Relaxed surfaces of InOTi3 (Pm-3m)

Miller indices refer to the conventional cell with roughly a = 4.2 Å. A slab's termination, or an adsorbate's site, needn't be the most stable one. Unless it was free, the lattice is the bulk crystal's, which may come from another functional.

A (100) slab with H added as an adsorbate (HIn12O12Ti36, net moment 27.8 μB), relaxed in r2SCAN with the first 28 atoms held:
61
Lattice="8.4031 0 0 0 8.4031 0 0 0 25.2038" pbc="T T F"
In 0 0 6.038
In 4.202 0 6.038
In 0 4.202 6.038
In 4.202 4.202 6.038
Ti 2.101 2.101 6.207
Ti 6.302 2.101 6.207
Ti 2.101 6.302 6.207
Ti 6.302 6.302 6.207
Ti 2.101 0 8.146
Ti 6.302 0 8.146
Ti 0 2.101 8.146
Ti 4.202 2.101 8.146
Ti 2.101 4.202 8.146
Ti 6.302 4.202 8.146
Ti 0 6.302 8.146
Ti 4.202 6.302 8.146
O 2.101 2.101 8.235
O 6.302 2.101 8.235
O 2.101 6.302 8.235
O 6.302 6.302 8.235
In 0 0 10.302
In 4.202 0 10.302
Ti 2.101 2.101 10.302
Ti 6.302 2.101 10.302
In 0 4.202 10.302
In 4.202 4.202 10.302
Ti 2.101 6.302 10.302
Ti 6.302 6.302 10.302
Ti 2.13 0 12.399
Ti 6.273 0 12.399
Ti 0 2.13 12.399
O 2.106 2.106 12.424
Ti 4.202 2.104 12.388
O 6.297 2.106 12.424
Ti 2.104 4.202 12.388
Ti 6.299 4.202 12.388
Ti 0 6.273 12.399
O 2.106 6.297 12.424
Ti 4.202 6.299 12.388
O 6.297 6.297 12.424
In 0 0 14.391
In 4.202 0 14.524
Ti 2.144 2.144 14.525
Ti 6.259 2.144 14.525
In 0 4.202 14.524
In 4.202 4.202 14.505
Ti 2.144 6.259 14.525
Ti 6.259 6.259 14.525
Ti 2.016 0 16.441
Ti 6.387 0 16.441
Ti 0 2.016 16.441
Ti 0 6.387 16.441
Ti 4.202 2.128 16.548
Ti 2.128 4.202 16.548
Ti 6.275 4.202 16.548
Ti 4.202 6.275 16.548
O 2.108 2.108 16.734
O 6.295 2.108 16.734
O 2.108 6.295 16.734
O 6.295 6.295 16.734
H 0 0 17.265
